Relaxed structures: P4/nmm PrOI(001) on Pc Ag2ZnSiS4(010)

6 cells of PrOI(001) on 2 of Ag2ZnSiS4(010), with [100] along [101]; the film is strained by +4.0% and −4.3% in the plane and +0.8% along its normal. The learned potential PET-MAD placed the film on the substrate, for up to three pairs of terminations. DFT then relaxed up to 6 Å on each side of the interface, with the rest of the substrate held and the rest of the film rigid, and the same atoms of each slab alone.

The interface (24 Ag, 24 I, 24 O, 24 Pr, 48 S, 12 Si and 12 Zn atoms), relaxed in r2SCAN+rVV10:
168
Lattice="-0.0649 7.8577 0 -12.8041 0 0 0 0 50.4" pbc="T T F"
S -9.111 6.219 7.012
S -2.709 6.219 7.012
S -8.763 1.838 7.336
S -2.361 1.838 7.336
S -11.722 0.064 7.939
S -5.319 0.064 7.939
Ag -6.874 5.83 7.891
Ag -0.472 5.83 7.891
Zn -6.648 1.883 8.076
Zn -0.246 1.883 8.076
Si -9.566 0.031 8.151
Si -3.163 0.031 8.151
Ag -9.454 4.118 8.365
Ag -3.052 4.118 8.365
S -12.057 3.829 8.709
S -5.655 3.829 8.709
S -9.016 7.838 10.238
S -2.614 7.838 10.238
Ag -6.467 7.834 10.292
Ag -0.065 7.834 10.292
Si -12.796 3.986 10.715
Si -6.394 3.986 10.715
S -8.525 4.074 10.784
S -2.123 4.074 10.784
Ag -9.718 1.981 11.549
Ag -3.316 1.981 11.549
S -11.953 5.757 11.539
S -5.551 5.757 11.539
Zn -9.613 5.993 11.49
Zn -3.211 5.993 11.49
S -12.208 2.172 11.684
S -5.806 2.172 11.684
S -9.026 6.128 13.761
S -2.624 6.128 13.761
S -8.75 1.79 13.918
S -2.348 1.79 13.918
Zn -6.426 2.027 13.934
Zn -0.024 2.027 13.934
Ag -6.543 5.905 13.895
Ag -0.141 5.905 13.895
S -11.713 0.139 14.686
S -5.311 0.139 14.686
Si -9.587 0.037 14.785
Si -3.185 0.037 14.785
Ag -9.635 3.929 14.99
Ag -3.233 3.929 14.99
S -12.156 3.872 15.161
S -5.754 3.872 15.161
S -8.988 7.801 16.812
S -2.586 7.801 16.812
Ag -6.402 0 16.984
Ag 0 0 16.984
Si -12.821 3.966 17.188
Si -6.419 3.966 17.188
S -8.544 4.068 17.287
S -2.143 4.068 17.287
Zn -9.659 5.955 18.039
Zn -3.257 5.955 18.039
Ag -9.712 1.976 18.078
Ag -3.31 1.976 18.078
S -11.983 5.719 18.055
S -5.581 5.719 18.055
S -12.194 2.199 18.212
S -5.792 2.199 18.212
S -9.065 6.126 20.308
S -2.617 6.133 20.285
S -2.326 1.853 20.437
Ag -0.126 5.936 20.43
Ag -6.583 5.993 20.4
S -8.753 1.839 20.461
Zn -12.789 2.075 20.487
Zn -6.409 2.068 20.471
S -5.28 0.175 21.179
Si -9.593 0.072 21.296
Si -3.153 0.08 21.266
S -11.722 0.168 21.257
S -5.801 3.948 21.649
Ag -3.255 3.943 21.617
S -12.17 3.919 21.743
Ag -9.631 3.925 21.698
S -8.951 7.775 23.317
S -2.492 7.777 23.278
Ag -6.324 0.071 23.541
Ag -12.651 0.15 23.694
Si -6.394 3.953 23.724
Si -12.809 3.954 23.812
Zn -3.465 5.815 23.866
S -8.549 4.008 24.028
S -2.166 3.984 23.95
Zn -9.909 5.809 23.958
Ag -3.587 1.921 24.163
Ag -9.998 1.937 24.259
S -5.589 5.746 24.575
S -12.036 5.753 24.691
S -5.903 2.225 24.785
S -12.306 2.284 24.969
I -10.152 0.201 27.678
I -1.681 0.204 27.69
I -5.909 0.183 27.784
I -10.172 4.131 27.771
I -1.706 4.142 27.773
I -5.958 4.133 27.871
Pr -12.335 2.172 29.63
Pr -12.366 6.095 29.635
Pr -8.063 2.171 29.655
Pr -3.797 2.17 29.654
Pr -8.094 6.093 29.658
Pr -3.829 6.097 29.657
O -10.205 2.165 30.781
O -5.93 2.164 30.801
O -1.656 2.166 30.782
O -10.238 6.101 30.784
O -5.962 6.1 30.807
O -1.688 6.101 30.787
O -12.316 0.206 30.859
O -8.055 0.204 30.888
O -3.774 0.205 30.89
O -12.348 4.133 30.872
O -8.087 4.131 30.903
O -3.806 4.132 30.899
Pr -10.182 0.204 32.028
Pr -5.914 0.204 32.028
Pr -1.646 0.204 32.028
Pr -10.214 4.133 32.028
Pr -5.946 4.133 32.028
Pr -1.679 4.133 32.028
I -12.333 2.168 33.901
I -8.065 2.168 33.901
I -3.796 2.168 33.901
I -12.365 6.097 33.901
I -8.097 6.097 33.901
I -3.829 6.097 33.901
I -10.183 0.204 37.099
I -5.915 0.204 37.099
I -1.647 0.204 37.099
I -10.215 4.133 37.099
I -5.947 4.133 37.099
I -1.679 4.133 37.099
Pr -12.333 2.168 38.974
Pr -8.065 2.168 38.974
Pr -3.797 2.168 38.974
Pr -12.365 6.097 38.974
Pr -8.097 6.097 38.974
Pr -3.829 6.097 38.974
O -12.317 0.204 40.228
O -8.049 0.204 40.228
O -3.78 0.204 40.228
O -10.2 2.169 40.168
O -5.932 2.169 40.168
O -1.664 2.169 40.168
O -12.349 4.133 40.228
O -8.081 4.133 40.228
O -3.813 4.133 40.228
O -10.233 6.098 40.168
O -5.965 6.098 40.168
O -1.697 6.098 40.168
Pr -10.188 0.204 41.414
Pr -5.92 0.204 41.414
Pr -1.651 0.204 41.414
Pr -10.22 4.133 41.414
Pr -5.952 4.133 41.414
Pr -1.684 4.133 41.414
I -12.338 2.172 43.345
I -8.069 2.172 43.345
I -3.802 2.172 43.345
I -12.37 6.101 43.345
I -8.102 6.101 43.345
I -3.834 6.101 43.345

The strained slab of P4/nmm PrOI(001) alone (24 I, 24 O and 24 Pr atoms), relaxed in r2SCAN+rVV10:
72
Lattice="-0.0649 7.8577 0 -12.8041 0 0 0 0 28.8" pbc="T T F"
I -10.184 0.209 6.654
I -5.915 0.21 6.654
I -1.647 0.209 6.654
I -10.215 4.14 6.654
I -5.947 4.14 6.654
I -1.679 4.14 6.654
Pr -12.333 2.175 8.548
Pr -8.065 2.175 8.548
Pr -3.797 2.175 8.548
Pr -12.365 6.104 8.548
Pr -8.097 6.104 8.548
Pr -3.829 6.104 8.548
O -10.199 2.175 9.69
O -5.931 2.175 9.69
O -1.663 2.175 9.69
O -10.231 6.104 9.69
O -5.963 6.104 9.69
O -1.695 6.103 9.69
O -12.317 0.21 9.786
O -8.049 0.21 9.786
O -3.781 0.21 9.786
O -12.349 4.139 9.786
O -8.081 4.139 9.786
O -3.813 4.139 9.786
Pr -10.183 0.21 10.927
Pr -5.915 0.21 10.927
Pr -1.647 0.21 10.927
Pr -10.215 4.139 10.927
Pr -5.947 4.139 10.927
Pr -1.679 4.139 10.927
I -12.333 2.174 12.8
I -8.065 2.174 12.8
I -3.797 2.174 12.8
I -12.366 6.103 12.8
I -8.097 6.103 12.8
I -3.829 6.103 12.8
I -10.183 0.21 15.998
I -5.915 0.21 15.998
I -1.647 0.21 15.998
I -10.216 4.139 15.998
I -5.948 4.139 15.998
I -1.68 4.139 15.998
Pr -12.333 2.174 17.873
Pr -8.065 2.174 17.873
Pr -3.797 2.174 17.873
Pr -12.366 6.103 17.873
Pr -8.098 6.103 17.873
Pr -3.829 6.103 17.873
O -12.317 0.21 19.127
O -8.049 0.21 19.127
O -3.781 0.21 19.127
O -10.201 2.175 19.067
O -5.933 2.175 19.067
O -1.665 2.175 19.067
O -12.35 4.139 19.127
O -8.082 4.139 19.127
O -3.813 4.139 19.127
O -10.233 6.104 19.067
O -5.965 6.104 19.067
O -1.697 6.104 19.067
Pr -10.188 0.211 20.313
Pr -5.92 0.211 20.313
Pr -1.652 0.211 20.313
Pr -10.221 4.14 20.313
Pr -5.952 4.14 20.313
Pr -1.685 4.14 20.313
I -12.338 2.178 22.244
I -8.07 2.178 22.244
I -3.802 2.178 22.244
I -12.37 6.107 22.244
I -8.102 6.107 22.244
I -3.834 6.107 22.244
